Relaxed surfaces of C10H2BF5 (P-1)

Miller indices refer to the conventional cell with roughly a = 4.8 Å, b = 5.8 Å, c = 14.8 Å, alpha = 93.4°, beta = 92.4°, gamma = 98.2°. A slab's termination, or an adsorbate's site, needn't be the most stable one. Unless it was free, the lattice is the bulk crystal's, which may come from another functional.

A (11-2) slab (8 B, 80 C, 40 F and 16 H atoms), relaxed in r2SCAN+rVV10:
144
Lattice="8.0223 0 0 0.9296 15.7591 0 0 0 22.676" pbc="T T F"
F 1.902 11.159 6.537
H 2.943 8.892 6.588
C 3.968 9.24 6.633
C 4.213 10.629 6.629
C 3.172 11.572 6.588
C 3.421 12.919 6.632
F 2.425 13.797 6.615
F 3.481 6.365 6.686
B 4.745 6.808 6.732
C 5.01 8.337 6.706
C 5.56 11.104 6.71
C 5.784 12.492 6.741
C 4.746 13.389 6.716
H 4.63 4.052 6.776
C 5.649 4.42 6.802
C 5.901 5.777 6.782
C 7.253 6.253 6.832
C 6.362 8.811 6.774
C 6.613 10.169 6.775
H 7.631 10.536 6.833
F 7.033 12.96 6.816
F 4.963 14.695 6.773
C 6.477 2.099 6.947
C 6.703 3.486 6.879
C 8.053 3.962 6.913
C 8.296 5.352 6.885
H 1.299 5.7 6.919
B 7.513 7.778 6.85
F 0.757 8.22 6.922
C 7.517 1.208 7.033
F 5.226 1.631 6.951
C 1.069 3.022 6.998
F 2.34 3.439 7.041
C 0.821 1.676 7.065
F 8.228 15.659 7.098
F 1.813 0.804 7.175
F 6.49 12.385 9.634
F 7.01 15.02 9.643
F 0.596 0.168 9.748
F 8.063 7.6 9.718
H 7.529 10.123 9.682
C 8.556 10.47 9.714
C 0.778 11.859 9.703
C 7.762 12.8 9.667
C 8.008 14.147 9.678
C 1.31 14.618 9.73
H 1.188 5.28 9.794
C 2.208 5.646 9.829
C 2.461 7.004 9.817
B 1.31 8.039 9.768
C 1.576 9.567 9.766
C 2.927 10.04 9.82
C 3.18 11.398 9.816
C 2.126 12.334 9.756
C 2.35 13.724 9.752
F 3.602 14.192 9.773
F 1.783 2.854 9.911
C 3.036 3.322 9.93
C 3.261 4.71 9.903
C 4.855 6.574 9.931
C 3.813 7.478 9.872
B 4.078 9.005 9.871
F 5.347 9.444 9.925
H 4.2 11.764 9.853
F 3.856 1.118 9.997
C 4.074 2.427 9.983
C 5.398 2.897 10.031
C 5.647 4.244 10.012
F 6.919 4.658 10.04
C 4.609 5.186 9.955
H 5.881 6.921 9.965
F 6.395 2.023 10.093
F 2.631 0.498 12.583
F 3.037 13.622 12.637
C 4.558 15.383 12.645
C 4.953 0.094 12.693
F 5.171 1.403 12.68
H 4.075 11.359 12.711
C 5.101 11.706 12.745
C 5.347 13.095 12.721
C 4.309 14.036 12.664
C 6.92 14.958 12.746
H 5.756 6.516 12.823
F 4.609 8.836 12.751
B 5.878 9.275 12.805
C 6.144 10.803 12.804
C 7.748 12.634 12.847
C 6.695 13.57 12.773
F 8.173 15.426 12.765
F 0.408 2.353 12.928
C 0.624 3.662 12.946
F 6.354 4.088 12.903
C 7.607 4.557 12.924
C 7.83 5.946 12.92
C 6.776 6.882 12.86
C 7.029 8.24 12.856
C 8.38 8.713 12.91
B 0.624 10.241 12.908
C 7.496 11.276 12.859
H 8.768 13 12.882
F 2.946 3.26 13.033
C 1.948 4.133 12.998
C 2.194 5.48 13.009
F 3.466 5.896 13.042
C 1.155 6.421 12.973
C 1.401 7.81 12.962
H 2.427 8.158 12.994
F 1.893 10.68 12.958
F 7.213 1.717 15.501
C 0.184 0.845 15.611
C 1.509 1.313 15.643
F 1.728 2.621 15.579
F 7.616 14.841 15.635
C 2.55 0.422 15.729
F 3.801 0.891 15.725
C 8.887 15.258 15.678
H 2.325 7.744 15.843
F 1.177 10.06 15.754
B 2.443 10.502 15.826
C 2.703 12.028 15.844
H 8.657 12.58 15.758
C 1.66 12.929 15.791
C 1.904 14.318 15.763
C 3.253 14.794 15.797
F 4.993 3.585 15.903
F 2.923 5.32 15.86
C 4.172 5.788 15.935
C 3.343 8.111 15.901
C 3.594 9.469 15.902
B 5.211 11.472 15.944
C 4.056 12.503 15.894
C 4.307 13.86 15.874
H 5.326 14.228 15.9
C 5.211 4.891 15.96
C 6.535 5.361 16.044
C 4.397 7.176 15.967
C 5.744 7.651 16.047
C 5.988 9.04 16.043
C 4.946 9.943 15.971
F 6.475 11.915 15.99
F 7.531 4.483 16.062
C 6.784 6.708 16.088
F 8.054 7.122 16.139
H 7.013 9.388 16.088

A (10-1) slab (6 B, 60 C, 30 F and 12 H atoms), relaxed in r2SCAN+rVV10:
108
Lattice="5.5604 0 0 -1.2333 15.1819 0 0 0 26.7451" pbc="T T F"
F 1.022 4.377 6.542
F 0.027 1.889 6.87
H 0.646 6.791 7.088
C -0.119 4.209 7.219
C 4.95 2.939 7.375
F 0.797 9.343 7.458
C -0.275 6.638 7.638
C 4.785 5.324 7.769
C 3.76 2.729 8.093
B -0.362 9.15 8.106
H 0.342 11.826 8.081
F 3.301 1.49 8.224
C 4.629 7.711 8.207
C 3.575 5.109 8.5
F 0.401 14.3 8.483
C 3.099 3.794 8.647
C -0.582 11.65 8.62
C 4.472 10.369 8.732
C 3.407 7.495 8.926
C 2.903 6.217 9.058
C -0.74 14.062 9.137
C 4.317 12.75 9.207
F 1.979 3.568 9.343
C 3.25 10.15 9.449
H 1.986 6.044 9.609
B 2.689 8.71 9.562
F 0.348 1.159 9.702
C 4.181 15.11 9.749
C 3.099 12.525 9.922
C 2.59 11.214 10.029
F 1.535 8.511 10.221
C 2.978 14.888 10.442
C 2.462 13.622 10.523
H 1.672 11.055 10.581
F 3.595 0.732 11.016
F 0.122 5.798 11.042
F 1.325 13.438 11.205
F 4.68 3.316 11.296
H -0.239 8.194 11.633
C 4.544 5.619 11.722
C 4.044 4.349 11.835
F -0.108 10.745 11.993
C 4.397 8.036 12.177
C 3.893 6.724 12.292
C 2.84 4.129 12.528
F 2.369 2.891 12.618
B 4.296 10.544 12.648
H -0.547 13.212 12.647
C 3.733 9.103 12.749
F 0.702 0.509 12.964
C 2.669 6.501 12.998
C 2.182 5.186 13.103
C 4.087 13.036 13.181
C 3.577 11.757 13.29
C 2.506 8.884 13.455
C 5.134 0.273 13.643
C 1.996 7.604 13.564
C 3.414 14.139 13.747
F 1.054 4.95 13.781
C 2.35 11.537 13.996
F 4.947 2.568 14.127
H 1.069 7.429 14.098
B 1.787 10.096 14.098
C 4.476 1.33 14.217
C 2.19 13.917 14.453
C 1.686 12.604 14.568
F 0.63 9.895 14.752
C 3.272 1.109 14.91
C 1.538 15.021 15.023
H 0.762 12.447 15.112
F 2.636 2.142 15.449
F 4.757 7.202 15.54
F 3.721 4.727 15.729
F 0.4 14.843 15.703
C 3.621 7.018 16.222
H 4.411 9.585 16.164
C 3.105 5.753 16.303
F 4.548 12.129 16.524
C 3.492 9.426 16.716
C 2.984 8.115 16.823
F 1.408 4.299 17.043
C 1.901 5.531 16.996
H 4.096 14.597 17.137
B 3.394 11.93 17.183
C 2.832 10.491 17.296
F 5.337 1.891 17.402
C 1.766 7.891 17.538
C 1.262 6.579 17.608
C 3.179 14.424 17.687
C 2.676 13.146 17.819
C 1.611 10.272 18.013
C 4.217 1.664 18.098
C 1.104 8.991 18.125
C 3.741 0.35 18.245
F 0.122 6.34 18.262
F 4.015 3.969 18.521
C 1.454 12.93 18.539
B 0.884 11.491 18.639
C 3.556 2.729 18.652
H 0.181 8.815 18.664
C 2.531 0.134 18.976
C 0.797 14.003 19.107
F -0.274 11.297 19.287
C 2.366 2.52 19.37
C 1.875 1.249 19.526
H -0.124 13.85 19.657
F 1.729 3.57 19.875
F 0.734 1.082 20.203

A (010) slab (6 B, 60 C, 30 F and 12 H atoms), relaxed in r2SCAN+rVV10:
108
Lattice="4.7814 0 0 0.203 14.5275 0 0 0 28.637" pbc="T T F"
F 0.57 12.617 6.56
F 3.013 8.184 6.688
H 1.587 10.34 6.808
F 0.532 3.682 6.947
H 3.995 5.804 7.006
F 3.426 14.259 7.513
C 0.967 10.035 7.644
C 4.576 12.208 7.568
B 2.23 7.811 7.706
C 3.365 5.522 7.843
C 4.518 3.344 7.964
C 3.612 13.058 8.047
F 0.858 1.289 8.142
C 4.773 10.932 8.127
C 1.143 8.793 8.221
C 2.416 6.399 8.328
C 3.542 4.246 8.42
C 4.701 2.126 8.566
C 2.806 12.667 9.131
C 3.954 10.537 9.232
C 0.316 8.399 9.323
C 1.593 6.012 9.436
C 2.724 3.863 9.53
F 1.885 13.505 9.589
C 3.896 1.748 9.656
C 2.979 11.433 9.697
C 4.133 9.261 9.804
C 1.756 4.768 10.012
B 0.52 6.999 9.955
C 2.92 2.596 10.107
F 4.096 0.563 10.221
H 3.499 8.968 10.632
F 2.185 11.079 10.714
H 1.134 4.468 10.848
F 4.526 6.632 10.99
F 2.143 2.203 11.123
F 4.301 12.725 12.041
F 1.915 8.276 12.164
H 0.526 10.452 12.305
F 4.249 3.812 12.465
H 2.94 5.934 12.532
C 3.518 12.324 13.049
F 2.353 14.365 12.951
C 4.678 10.147 13.133
B 1.136 7.912 13.197
C 2.298 5.643 13.356
C 3.445 3.466 13.478
C 2.543 13.173 13.504
F 4.542 1.397 13.611
C 3.705 11.049 13.612
C 4.839 8.9 13.707
C 1.336 6.512 13.832
C 2.468 4.366 13.93
C 3.614 2.235 14.055
C 1.727 12.786 14.582
C 2.873 10.656 14.707
C 4.005 8.51 14.805
C 0.503 6.121 14.931
C 1.636 3.972 15.025
F 0.799 13.624 15.026
C 2.799 1.848 15.133
C 1.896 11.555 15.159
C 3.043 9.378 15.281
B 4.206 7.109 15.44
C 0.664 4.875 15.504
C 1.823 2.697 15.588
F 2.988 0.656 15.686
H 2.402 9.088 16.105
F 1.092 11.209 16.172
H 4.815 4.569 16.332
F 3.426 6.745 16.473
F 1.04 2.296 16.596
F 3.198 12.818 17.514
F 0.816 8.389 17.647
H 4.208 10.554 17.789
F 3.156 3.942 17.923
H 1.843 6.054 18.005
F 1.245 14.458 18.416
C 2.421 12.425 18.53
C 3.585 10.253 18.625
B 4.821 8.022 18.682
C 1.208 5.76 18.833
C 2.362 3.589 18.94
F 3.456 1.516 19.048
C 1.445 13.274 18.981
C 2.617 11.158 19.107
C 3.749 9.009 19.201
C 0.244 6.622 19.314
C 1.387 4.484 19.406
C 2.535 2.354 19.506
C 0.64 12.896 20.071
C 1.8 10.775 20.217
C 2.925 8.622 20.309
C 4.198 6.229 20.416
C 0.568 4.09 20.51
F 4.483 13.733 20.495
C 1.729 1.963 20.59
C 0.823 11.677 20.673
C 1.976 9.5 20.794
B 3.112 7.21 20.931
C 4.374 4.987 20.993
F 1.915 0.762 21.124
C 0.765 2.813 21.069
H 1.346 9.217 21.631
F 4.809 11.339 21.69
H 3.754 4.681 21.829
F 2.329 6.837 21.949
F 4.771 2.404 22.077

A (01-1) slab (6 B, 60 C, 30 F and 12 H atoms), relaxed in r2SCAN+rVV10:
108
Lattice="4.7814 0 0 1.3091 15.3999 0 0 0 29.4996" pbc="T T F"
F 1.677 3.883 6.554
F 1.947 1.213 6.832
H 5.157 5.876 7.336
C 0.86 3.224 7.379
C 1.012 1.867 7.512
F 4.182 8.234 7.851
C 4.515 5.328 8.017
C 4.671 3.928 8.113
C 0.182 1.143 8.388
F 1.658 15.233 8.497
B 3.393 7.538 8.676
H 2.765 10.228 8.71
C 3.569 5.995 8.77
C 3.834 3.194 9.011
C 4 1.802 9.106
F 1.758 12.454 9.264
C 2.139 9.654 9.385
C 2.308 8.287 9.495
C 2.731 5.256 9.669
C 2.873 3.887 9.774
F 3.205 1.096 9.918
C 1.163 10.333 10.145
C 5.755 11.726 10.062
H 2.239 3.323 10.448
C 1.471 7.542 10.388
B 1.663 6.01 10.497
F 4.609 13.675 10.717
C 4.789 12.362 10.8
C 5.117 9.585 11.04
C 5.288 8.188 11.134
F 0.88 5.312 11.338
F 0.582 2.17 11.73
C 3.974 11.623 11.675
H 4.648 7.629 11.806
C 4.142 10.268 11.782
F 2.178 14.905 11.946
F 3.047 12.252 12.386
H 4.057 4.132 12.539
C 4.554 1.489 12.551
F 3.34 9.588 12.61
C 4.719 0.133 12.654
F 3.036 6.454 13.013
C 3.411 3.571 13.204
C 3.576 2.172 13.288
C 5.206 14.79 13.519
F 5.39 13.479 13.61
B 2.25 5.752 13.848
C 2.445 4.217 13.95
H 1.644 8.446 13.905
C 2.921 0.026 14.244
C 2.738 1.419 14.169
F 5.422 10.668 14.46
C 1.009 7.869 14.568
C 1.167 6.5 14.665
C 1.605 3.465 14.834
C 1.763 2.096 14.931
F 3.441 14.696 15.039
C 4.816 8.546 15.331
C 4.632 9.939 15.256
C 5.108 5.748 15.55
H 1.128 1.518 15.594
B 0.523 4.212 15.652
F 3.473 11.885 15.89
C 3.657 10.574 15.981
C 3.978 7.792 16.211
C 4.143 6.394 16.296
F 4.518 3.511 16.487
C 2.835 9.831 16.846
F 4.214 0.377 16.89
C 2.999 8.475 16.949
H 3.496 5.832 16.961
F 5.816 13.112 17.113
F 1.903 10.459 17.553
H 2.906 2.336 17.693
C 4.72 15.097 17.717
F 2.19 7.794 17.769
C 4.888 13.742 17.824
F 1.892 4.653 18.162
C 2.265 1.776 18.365
C 2.436 0.38 18.459
C 4.074 13.002 18.699
F 4.254 11.69 18.783
B 1.109 3.955 19.003
C 1.301 2.423 19.111
H 5.314 6.642 19.051
C 3.108 13.638 19.438
C 2.918 15.031 19.354
F 4.349 8.869 19.582
C 4.68 6.077 19.725
C 4.823 4.709 19.831
C 0.464 1.677 20.004
C 0.633 0.311 20.115
F 2.323 12.91 20.235
C 3.553 8.163 20.393
C 3.719 6.77 20.489
C 3.985 3.97 20.729
B 4.16 2.427 20.823
H 1.316 15.137 20.79
F 2.423 10.131 21.003
C 2.59 8.822 21.112
C 2.882 6.036 21.387
C 3.038 4.636 21.483
F 3.371 1.731 21.649
C 1.76 8.098 21.988
C 1.912 6.74 22.121
H 2.396 4.089 22.164
F 0.825 8.752 22.668
F 1.095 6.082 22.945

A (01-2) slab (6 B, 60 C, 30 F and 12 H atoms), relaxed in r2SCAN+rVV10:
108
Lattice="4.7814 0 0 2.4152 17.9626 0 0 0 30.5061" pbc="T T F"
F 3.054 4.512 6.58
F 2.764 7.145 7.092
C 2.116 4.933 7.421
C 1.954 6.269 7.689
F 1.47 2.697 7.772
C 1.295 3.98 8.051
H 1.452 8.814 8.42
C 0.982 6.721 8.599
C 5.113 4.392 8.934
C 5.598 8.086 8.913
C 4.936 5.751 9.248
F 4.327 3.473 9.506
F 5.258 10.909 9.604
C 4.651 8.498 9.83
C 3.972 6.185 10.18
B 4.47 10 10.188
C 3.82 7.525 10.476
H 3.342 5.445 10.662
F 1.874 1.227 11
H 3.831 12.561 10.992
C 3.383 10.475 11.188
B 2.749 8.002 11.488
C 3.209 11.815 11.474
F 1.655 3.855 11.551
C 2.551 9.499 11.829
C 0.954 1.655 11.857
C 0.826 2.989 12.146
F 1.968 7.086 12.087
F 2.819 14.529 12.163
F 2.667 17.394 12.183
C 2.233 12.242 12.399
C 0.109 0.715 12.474
C 1.586 9.9 12.73
C 2.039 13.599 12.719
H 5.156 5.542 12.881
C 6.192 11.264 13.041
C 4.641 3.458 13.05
H 5.73 9.169 13.214
C 3.935 1.143 13.36
C 4.5 4.826 13.363
C 5.854 13.993 13.61
C 3.786 2.503 13.685
F 3.129 0.237 13.925
C 5.217 11.701 13.95
F 5.671 15.273 13.909
F 4.155 7.657 13.989
C 5.045 13.029 14.237
C 3.543 5.252 14.264
F 4.42 10.809 14.549
C 2.824 2.953 14.613
B 3.365 6.755 14.598
C 2.69 4.296 14.906
H 2.179 2.223 15.088
F 4.119 13.423 15.103
H 2.805 9.326 15.418
F 3.281 16.09 15.403
C 2.294 7.254 15.6
B 1.619 4.794 15.908
C 2.16 8.596 15.894
F 0.564 0.741 15.957
C 1.441 6.298 16.242
C 2.355 16.483 16.269
F 0.829 3.893 16.517
F 1.855 11.313 16.581
F 6.51 14.239 16.597
C 6.964 17.811 16.556
C 5.98 9.047 16.821
C 6.327 15.519 16.896
C 5.266 6.723 17.143
C 5.831 10.406 17.146
H 4.035 2.381 17.292
C 3.574 0.286 17.465
C 5.125 8.092 17.456
H 4.61 6.008 17.625
C 3.398 1.65 17.776
C 5.361 15.913 17.788
C 4.876 10.834 18.032
C 5.167 17.27 18.108
F 4.733 12.118 18.323
F 4.58 14.984 18.343
F 3.016 4.464 18.419
C 4.158 8.561 18.36
C 4.03 9.895 18.649
C 2.433 2.051 18.678
B 2.236 3.548 19.018
F 3.33 7.694 18.955
C 4.19 17.698 19.032
C 1.601 1.075 19.318
F 3.11 10.323 19.506
H 3.569 16.951 19.514
H 1.642 6.104 19.844
C 1.165 4.025 20.03
B 0.514 1.55 20.318
C 1.013 5.364 20.326
C 5.115 3.052 20.676
F 4.508 0.641 20.903
F 5.439 8.077 21
C 4.83 5.799 21.258
C 4.167 3.463 21.593
C 4.652 7.157 21.572
C 4.002 4.829 21.907
H 3.532 2.736 22.086
C 3.689 7.57 22.456
F 3.514 8.853 22.734
C 3.031 5.281 22.817
C 2.868 6.617 23.085
F 2.22 4.405 23.414
F 1.93 7.038 23.926
